Relaxed structures: Pm-3m BaZrO3(100) on Cmce Ba5Sb4(100)

5 cells of BaZrO3(100) on 1 of Ba5Sb4(100), with [02-1] along [010]; the film is strained by −2.9% and −3.4% in the plane and +1.9% along its normal. The learned potential PET-MAD placed the film on the substrate, for up to three pairs of terminations. DFT then relaxed up to 6 Å on each side of the interface, with the rest of the substrate held and the rest of the film rigid, and the same atoms of each slab alone.

The interface (55 Ba, 75 O, 24 Sb and 25 Zr atoms), relaxed in r2SCAN+rVV10:
179
Lattice="9.0642 0 0 0 9.1066 0 0 0 60.48" pbc="T T F"
Sb 9.062 -0.001 7.154
Sb 4.533 4.553 7.158
Ba 2.857 1.688 8.046
Ba 1.677 6.245 8.047
Ba 7.39 2.866 8.053
Ba 6.205 7.418 8.053
Sb 1.018 3.528 10.549
Sb 5.549 1.024 10.551
Ba 4.533 4.554 10.644
Sb 8.053 5.58 10.551
Sb 3.52 8.085 10.556
Ba 9.063 9.105 10.643
Ba 2.992 1.511 13.191
Ba 7.524 3.042 13.191
Ba 1.54 6.064 13.191
Ba 6.072 7.596 13.191
Sb 0 0 14.127
Sb 4.532 4.553 14.127
Sb 4.532 0 15.957
Sb 0 4.553 15.957
Ba 7.524 1.511 16.892
Ba 2.992 3.042 16.892
Ba 6.072 6.064 16.892
Ba 1.54 7.596 16.892
Ba 4.532 0 19.495
Sb 1.024 1.03 19.495
Sb 5.556 3.524 19.495
Ba 0 4.553 19.495
Sb 3.509 5.583 19.495
Sb 8.041 8.077 19.495
Ba 7.524 1.511 22.097
Ba 2.992 3.042 22.097
Ba 6.072 6.064 22.097
Ba 1.54 7.596 22.097
Sb 4.532 0 23.033
Sb 0 4.553 23.033
Sb 0 0 24.863
Sb 4.532 4.553 24.863
Ba 2.992 1.511 25.798
Ba 7.524 3.042 25.798
Ba 1.54 6.064 25.798
Ba 6.072 7.596 25.798
Ba 4.544 4.713 28.227
Sb 1.053 3.438 28.413
Sb 8.125 5.491 28.446
Ba 8.997 8.943 28.369
Sb 5.578 1.067 28.462
Sb 3.526 8.153 28.49
Ba 2.923 1.668 30.871
Ba 7.522 2.977 30.908
Sb 4.612 4.502 31.423
Ba 1.402 5.908 31.522
Sb 0.076 8.95 31.744
Ba 5.322 7.864 31.841
O 4.042 0.785 33.391
O 8.685 5.358 33.563
O 3.184 7.161 33.786
O 7.564 2.636 33.876
Zr 4.088 5.242 34.116
Zr 2.178 8.945 34.112
Zr 5.776 1.696 34.189
O 2.158 4.475 34.201
O 5.922 6.256 34.218
Zr 7.819 7.145 34.168
O 6.665 8.906 34.207
Zr 0.378 3.489 34.281
O 1.366 1.734 34.456
O 4.875 3.439 34.697
O 0.52 7.977 34.797
O 5.823 1.515 36.246
Ba 5.032 7.959 36.217
O 2.559 8.979 36.23
Ba 8.548 0.739 36.285
Ba 3.095 2.602 36.336
O 0.231 3.639 36.253
Ba 6.68 4.429 36.305
O 3.998 5.46 36.31
Ba 1.408 6.202 36.347
O 7.668 6.967 36.28
O 1.273 1.645 38.33
O 0.426 8.075 38.319
Zr 5.851 1.645 38.418
O 7.654 2.586 38.415
O 4.987 3.496 38.359
O 2.255 4.319 38.398
Zr 4.051 5.313 38.418
O 5.872 6.207 38.445
Zr 7.692 7.117 38.408
O 6.768 8.935 38.414
Zr 2.267 8.952 38.378
O 4.026 0.814 38.545
Zr 0.401 3.484 38.468
O 8.637 5.326 38.52
O 3.102 7.114 38.505
Ba 8.584 0.75 40.549
O 5.865 1.661 40.549
Ba 3.146 2.571 40.549
O 0.426 3.482 40.549
Ba 6.771 4.393 40.549
O 4.052 5.303 40.549
Ba 1.333 6.214 40.549
O 7.678 7.125 40.549
Ba 4.959 8.035 40.549
O 2.239 8.946 40.549
O 4.052 0.75 42.685
O 1.333 1.661 42.685
Zr 5.865 1.661 42.685
O 7.678 2.571 42.685
Zr 0.426 3.482 42.685
O 4.959 3.482 42.685
O 2.239 4.393 42.685
Zr 4.052 5.303 42.685
O 8.584 5.303 42.685
O 5.865 6.214 42.685
O 3.146 7.125 42.685
Zr 7.678 7.125 42.685
O 0.426 8.035 42.685
Zr 2.239 8.946 42.685
O 6.771 8.946 42.685
Ba 8.584 0.75 44.822
O 5.865 1.661 44.822
Ba 3.146 2.571 44.822
O 0.426 3.482 44.822
Ba 6.771 4.393 44.822
O 4.052 5.303 44.822
Ba 1.333 6.214 44.822
O 7.678 7.125 44.822
Ba 4.959 8.035 44.822
O 2.239 8.946 44.822
O 4.052 0.75 46.958
O 1.333 1.661 46.958
Zr 5.865 1.661 46.958
O 7.678 2.571 46.958
Zr 0.426 3.482 46.958
O 4.959 3.482 46.958
O 2.239 4.393 46.958
Zr 4.052 5.303 46.958
O 8.584 5.303 46.958
O 5.865 6.214 46.958
O 3.146 7.125 46.958
Zr 7.678 7.125 46.958
O 0.426 8.035 46.958
Zr 2.239 8.946 46.958
O 6.771 8.946 46.958
Ba 8.586 0.75 49.066
O 5.865 1.66 49.083
Ba 3.148 2.571 49.066
O 0.427 3.481 49.083
Ba 6.773 4.392 49.066
O 4.052 5.302 49.083
Ba 1.335 6.214 49.066
O 7.678 7.124 49.083
Ba 4.96 8.035 49.066
O 2.239 8.945 49.083
O 4.05 0.744 51.239
O 1.323 1.654 51.241
O 7.676 2.565 51.239
O 4.949 3.475 51.241
O 2.238 4.387 51.239
O 8.574 5.297 51.241
O 5.863 6.208 51.239
O 3.136 7.118 51.241
O 0.425 8.029 51.239
O 6.761 8.94 51.241
Zr 5.864 1.659 51.26
Zr 0.425 3.481 51.26
Zr 4.051 5.302 51.26
Zr 7.676 7.123 51.26
Zr 2.238 8.944 51.26
Ba 8.588 0.752 53.245
Ba 3.149 2.573 53.245
Ba 6.775 4.394 53.245
Ba 1.336 6.216 53.245
Ba 4.962 8.037 53.245
O 5.86 1.654 53.341
O 0.421 3.475 53.341
O 4.047 5.297 53.341
O 7.672 7.118 53.341
O 2.234 8.94 53.341

The strained slab of Pm-3m BaZrO3(100) alone (25 Ba, 75 O and 25 Zr atoms), relaxed in r2SCAN+rVV10:
125
Lattice="9.0642 0 0 0 9.1066 0 0 0 33.6" pbc="T T F"
O 4.062 0.735 7.123
O 7.687 2.557 7.123
O 2.248 4.379 7.125
O 5.875 6.2 7.123
O 0.436 8.021 7.122
Zr 5.875 1.647 7.326
Zr 0.436 3.468 7.326
Zr 4.062 5.289 7.326
Zr 7.688 7.111 7.326
Zr 2.249 8.932 7.326
O 1.342 1.647 7.429
O 4.968 3.468 7.428
O 8.592 5.289 7.429
O 3.155 7.111 7.43
O 6.781 8.932 7.43
Ba 8.593 0.736 9.306
Ba 3.155 2.558 9.306
Ba 6.78 4.379 9.306
Ba 1.342 6.2 9.306
Ba 4.968 8.021 9.306
O 5.874 1.647 9.355
O 0.435 3.468 9.355
O 4.062 5.289 9.356
O 7.687 7.111 9.355
O 2.248 8.932 9.355
O 4.061 0.736 11.475
O 1.342 1.647 11.531
Zr 5.874 1.647 11.509
O 7.687 2.557 11.475
Zr 0.435 3.469 11.509
O 4.966 3.468 11.531
O 2.248 4.38 11.474
Zr 4.061 5.29 11.509
O 8.592 5.289 11.531
O 5.874 6.2 11.475
O 3.155 7.111 11.531
Zr 7.687 7.111 11.509
O 0.436 8.021 11.476
Zr 2.248 8.932 11.509
O 6.78 8.932 11.531
Ba 8.593 0.737 13.627
O 5.873 1.647 13.627
Ba 3.154 2.558 13.627
O 0.435 3.469 13.627
Ba 6.78 4.38 13.627
O 4.061 5.29 13.627
Ba 1.341 6.201 13.627
O 7.686 7.112 13.627
Ba 4.967 8.022 13.627
O 2.248 8.933 13.627
O 4.061 0.737 15.764
O 1.341 1.647 15.764
Zr 5.873 1.647 15.764
O 7.686 2.558 15.764
Zr 0.435 3.469 15.764
O 4.967 3.469 15.764
O 2.248 4.38 15.764
Zr 4.061 5.29 15.764
O 8.593 5.29 15.764
O 5.873 6.201 15.764
O 3.154 7.112 15.764
Zr 7.686 7.112 15.764
O 0.435 8.022 15.764
Zr 2.248 8.933 15.764
O 6.78 8.933 15.764
Ba 8.593 0.737 17.9
O 5.873 1.647 17.9
Ba 3.154 2.558 17.9
O 0.435 3.469 17.9
Ba 6.78 4.38 17.9
O 4.061 5.29 17.9
Ba 1.341 6.201 17.9
O 7.686 7.112 17.9
Ba 4.967 8.022 17.9
O 2.248 8.933 17.9
O 4.061 0.737 20.037
O 1.341 1.647 20.037
Zr 5.873 1.647 20.037
O 7.686 2.558 20.037
Zr 0.435 3.469 20.037
O 4.967 3.469 20.037
O 2.248 4.38 20.037
Zr 4.061 5.29 20.037
O 8.593 5.29 20.037
O 5.873 6.201 20.037
O 3.154 7.112 20.037
Zr 7.686 7.112 20.037
O 0.435 8.022 20.037
Zr 2.248 8.933 20.037
O 6.78 8.933 20.037
Ba 8.595 0.737 22.144
Ba 3.156 2.558 22.144
Ba 6.782 4.379 22.144
Ba 1.343 6.201 22.144
Ba 4.969 8.022 22.144
O 5.873 1.647 22.162
O 0.435 3.468 22.162
O 4.061 5.289 22.162
O 7.686 7.111 22.162
O 2.248 8.932 22.162
O 4.059 0.731 24.317
O 1.331 1.641 24.32
Zr 5.872 1.646 24.338
O 7.684 2.552 24.317
Zr 0.434 3.468 24.338
O 4.957 3.462 24.32
O 2.246 4.374 24.317
Zr 4.059 5.289 24.338
O 8.583 5.284 24.32
O 5.872 6.195 24.317
O 3.144 7.105 24.32
Zr 7.685 7.11 24.338
O 0.433 8.016 24.317
Zr 2.246 8.931 24.338
O 6.77 8.927 24.32
Ba 8.596 0.739 26.323
Ba 3.157 2.56 26.323
Ba 6.783 4.381 26.323
Ba 1.345 6.203 26.323
Ba 4.97 8.024 26.323
O 5.868 1.641 26.42
O 0.429 3.462 26.42
O 4.055 5.284 26.42
O 7.681 7.105 26.42
O 2.242 8.927 26.42

The interface (55 Ba, 75 O, 24 Sb and 25 Zr atoms), relaxed in r2SCAN+rVV10:
179
Lattice="9.0642 0 0 0 9.1066 0 0 0 60.48" pbc="T T F"
Sb 9.062 -0.001 6.803
Sb 4.533 4.553 6.807
Ba 2.857 1.688 7.695
Ba 7.39 2.866 7.702
Ba 1.677 6.245 7.696
Ba 6.205 7.418 7.702
Sb 5.549 1.024 10.2
Sb 1.018 3.528 10.198
Sb 8.053 5.58 10.2
Sb 3.52 8.085 10.205
Ba 4.533 4.554 10.293
Ba 9.063 9.105 10.292
Ba 2.992 1.511 12.84
Ba 7.524 3.042 12.84
Ba 1.54 6.064 12.84
Ba 6.072 7.596 12.84
Sb 0 0 13.775
Sb 4.532 4.553 13.775
Sb 4.532 0 15.606
Sb 0 4.553 15.606
Ba 7.524 1.511 16.541
Ba 2.992 3.042 16.541
Ba 6.072 6.064 16.541
Ba 1.54 7.596 16.541
Ba 4.532 0 19.144
Sb 1.024 1.03 19.144
Sb 5.556 3.524 19.144
Ba 0 4.553 19.144
Sb 3.509 5.583 19.144
Sb 8.041 8.077 19.144
Ba 7.524 1.511 21.746
Ba 2.992 3.042 21.746
Ba 6.072 6.064 21.746
Ba 1.54 7.596 21.746
Sb 4.532 0 22.681
Sb 0 4.553 22.681
Sb 0 0 24.512
Sb 4.532 4.553 24.512
Ba 2.992 1.511 25.447
Ba 7.524 3.042 25.447
Ba 1.54 6.064 25.447
Ba 6.072 7.596 25.447
Ba 4.452 4.64 27.937
Sb 5.619 1.059 28.037
Ba 0.077 8.985 28.035
Sb 1.016 3.494 28.076
Sb 8.059 5.562 28.096
Sb 3.576 8.147 28.174
Ba 7.468 2.921 30.456
Ba 2.95 1.664 30.587
Ba 6.138 7.522 30.679
Sb 4.651 4.538 31.24
Sb 0.024 0.083 31.535
Ba 1.579 5.981 31.544
O 1.594 5.777 34.025
Ba 6.352 1.176 34.518
O 3.536 1.91 34.503
O 7.28 3.796 34.519
O 5.471 7.679 34.464
Ba 0.829 2.939 34.56
Ba 4.503 4.791 34.569
Ba 8.118 6.708 34.586
Ba 2.575 8.489 34.571
O 8.964 0.374 34.682
O 2.64 3.916 36.424
O 3.542 6.631 36.392
O 9.021 4.849 36.54
O 0.869 7.534 36.534
Zr 5.372 7.561 36.538
Zr 3.572 2.071 36.556
O 5.38 2.999 36.613
Zr 7.208 3.904 36.569
O 6.274 5.726 36.596
O 4.467 0.256 36.725
Zr 8.999 0.272 36.674
Zr 1.758 5.723 36.682
O 7.193 8.434 36.727
O 1.763 1.175 36.753
O 8.108 2.1 36.802
O 1.797 5.717 38.717
O 9.032 0.215 38.826
Ba 6.273 1.178 38.766
O 3.57 2.142 38.775
Ba 0.844 2.963 38.795
O 7.197 3.958 38.779
Ba 4.53 4.798 38.782
Ba 8.048 6.645 38.784
O 5.335 7.495 38.763
Ba 2.694 8.502 38.791
O 4.48 0.264 40.907
Zr 9.012 0.264 40.907
O 1.76 1.174 40.907
Zr 3.573 2.085 40.907
O 8.105 2.085 40.907
O 5.386 2.996 40.907
O 2.667 3.906 40.907
Zr 7.199 3.906 40.907
O 9.012 4.817 40.907
Zr 1.76 5.728 40.907
O 6.293 5.728 40.907
O 3.573 6.638 40.907
O 0.854 7.549 40.907
Zr 5.386 7.549 40.907
O 7.199 8.46 40.907
O 9.012 0.264 43.043
Ba 6.293 1.174 43.043
O 3.573 2.085 43.043
Ba 0.854 2.996 43.043
O 7.199 3.906 43.043
Ba 4.48 4.817 43.043
O 1.76 5.728 43.043
Ba 8.105 6.638 43.043
O 5.386 7.549 43.043
Ba 2.667 8.46 43.043
O 4.48 0.264 45.18
Zr 9.012 0.264 45.18
O 1.76 1.174 45.18
Zr 3.573 2.085 45.18
O 8.105 2.085 45.18
O 5.386 2.996 45.18
O 2.667 3.906 45.18
Zr 7.199 3.906 45.18
O 9.012 4.817 45.18
Zr 1.76 5.728 45.18
O 6.293 5.728 45.18
O 3.573 6.638 45.18
O 0.854 7.549 45.18
Zr 5.386 7.549 45.18
O 7.199 8.46 45.18
O 9.012 0.264 47.316
Ba 6.293 1.174 47.316
O 3.573 2.085 47.316
Ba 0.854 2.996 47.316
O 7.199 3.906 47.316
Ba 4.48 4.817 47.316
O 1.76 5.728 47.316
Ba 8.105 6.638 47.316
O 5.386 7.549 47.316
Ba 2.667 8.46 47.316
O 4.481 0.263 49.435
Zr 9.011 0.263 49.433
O 1.762 1.17 49.443
Zr 3.572 2.085 49.433
O 8.107 2.084 49.435
O 5.388 2.991 49.443
O 2.668 3.906 49.435
Zr 7.198 3.906 49.433
O 9.014 4.813 49.443
Zr 1.759 5.727 49.433
O 6.294 5.727 49.435
O 3.575 6.634 49.443
O 0.855 7.548 49.435
Zr 5.385 7.549 49.433
O 7.201 8.455 49.443
O 9.013 0.261 51.583
Ba 6.293 1.174 51.639
O 3.574 2.083 51.583
Ba 0.855 2.995 51.639
O 7.2 3.904 51.583
Ba 4.48 4.817 51.639
O 1.761 5.725 51.583
Ba 8.106 6.638 51.639
O 5.387 7.546 51.583
Ba 2.668 8.459 51.639
O 4.481 0.261 53.642
Zr 9.011 0.262 53.61
Zr 3.572 2.083 53.61
O 8.107 2.083 53.642
O 2.668 3.904 53.642
Zr 7.198 3.904 53.61
Zr 1.76 5.726 53.61
O 6.294 5.725 53.642
O 0.856 7.546 53.642
Zr 5.385 7.547 53.61
O 1.763 1.169 53.676
O 5.389 2.99 53.676
O 9.014 4.811 53.676
O 3.576 6.633 53.676
O 7.202 8.454 53.676

The strained slab of Pm-3m BaZrO3(100) alone (25 Ba, 75 O and 25 Zr atoms), relaxed in r2SCAN+rVV10:
125
Lattice="9.0642 0 0 0 9.1066 0 0 0 33.6" pbc="T T F"
O 9.045 0.263 7.218
O 3.605 2.082 7.218
O 7.234 3.906 7.218
O 1.791 5.725 7.218
O 5.42 7.549 7.218
Ba 6.327 1.179 7.316
Ba 0.89 3.003 7.315
Ba 4.516 4.823 7.316
Ba 8.139 6.643 7.316
Ba 2.703 8.466 7.315
O 4.512 0.264 9.325
Zr 9.046 0.266 9.301
O 1.795 1.174 9.331
Zr 3.607 2.087 9.302
O 8.134 2.083 9.326
O 5.42 2.996 9.326
O 2.698 3.906 9.325
Zr 7.233 3.909 9.302
O 9.047 4.814 9.33
Zr 1.794 5.73 9.301
O 6.324 5.727 9.325
O 3.61 6.635 9.326
O 0.888 7.55 9.325
Zr 5.42 7.551 9.302
O 7.236 8.455 9.329
O 9.045 0.265 11.477
Ba 6.328 1.178 11.494
O 3.608 2.087 11.476
Ba 0.888 2.999 11.494
O 7.232 3.908 11.476
Ba 4.513 4.82 11.493
O 1.795 5.73 11.476
Ba 8.14 6.642 11.493
O 5.419 7.551 11.476
Ba 2.7 8.463 11.494
O 4.513 0.267 13.607
Zr 9.046 0.267 13.607
O 1.794 1.177 13.607
Zr 3.607 2.088 13.607
O 8.139 2.088 13.607
O 5.42 2.999 13.607
O 2.701 3.909 13.607
Zr 7.233 3.909 13.607
O 9.046 4.82 13.607
Zr 1.794 5.731 13.607
O 6.326 5.731 13.607
O 3.607 6.641 13.607
O 0.888 7.552 13.607
Zr 5.42 7.552 13.607
O 7.233 8.463 13.607
O 9.046 0.267 15.743
Ba 6.326 1.177 15.743
O 3.607 2.088 15.743
Ba 0.888 2.999 15.743
O 7.233 3.909 15.743
Ba 4.513 4.82 15.743
O 1.794 5.731 15.743
Ba 8.139 6.641 15.743
O 5.42 7.552 15.743
Ba 2.701 8.463 15.743
O 4.513 0.267 17.88
Zr 9.046 0.267 17.88
O 1.794 1.177 17.88
Zr 3.607 2.088 17.88
O 8.139 2.088 17.88
O 5.42 2.999 17.88
O 2.701 3.909 17.88
Zr 7.233 3.909 17.88
O 9.046 4.82 17.88
Zr 1.794 5.731 17.88
O 6.326 5.731 17.88
O 3.607 6.641 17.88
O 0.888 7.552 17.88
Zr 5.42 7.552 17.88
O 7.233 8.463 17.88
O 9.046 0.267 20.016
Ba 6.326 1.177 20.016
O 3.607 2.088 20.016
Ba 0.888 2.999 20.016
O 7.233 3.909 20.016
Ba 4.513 4.82 20.016
O 1.794 5.731 20.016
Ba 8.139 6.641 20.016
O 5.42 7.552 20.016
Ba 2.701 8.463 20.016
O 4.515 0.266 22.135
Zr 9.044 0.266 22.133
O 1.796 1.173 22.143
Zr 3.606 2.087 22.133
O 8.14 2.087 22.135
O 5.422 2.994 22.143
O 2.702 3.909 22.135
Zr 7.231 3.909 22.133
O 9.047 4.815 22.143
Zr 1.793 5.73 22.133
O 6.327 5.73 22.135
O 3.609 6.637 22.143
O 0.889 7.551 22.135
Zr 5.418 7.551 22.133
O 7.235 8.458 22.143
O 9.046 0.264 24.283
Ba 6.327 1.177 24.339
O 3.608 2.085 24.283
Ba 0.888 2.998 24.339
O 7.233 3.907 24.283
Ba 4.514 4.82 24.339
O 1.795 5.728 24.283
Ba 8.14 6.641 24.339
O 5.42 7.549 24.283
Ba 2.701 8.462 24.339
O 4.515 0.264 26.342
Zr 9.045 0.265 26.309
Zr 3.606 2.086 26.309
O 8.141 2.085 26.342
O 2.702 3.907 26.342
Zr 7.232 3.907 26.309
Zr 1.793 5.729 26.309
O 6.328 5.728 26.342
O 0.889 7.549 26.342
Zr 5.419 7.55 26.309
O 1.797 1.172 26.376
O 5.422 2.993 26.376
O 9.048 4.814 26.376
O 3.609 6.636 26.376
O 7.235 8.457 26.376
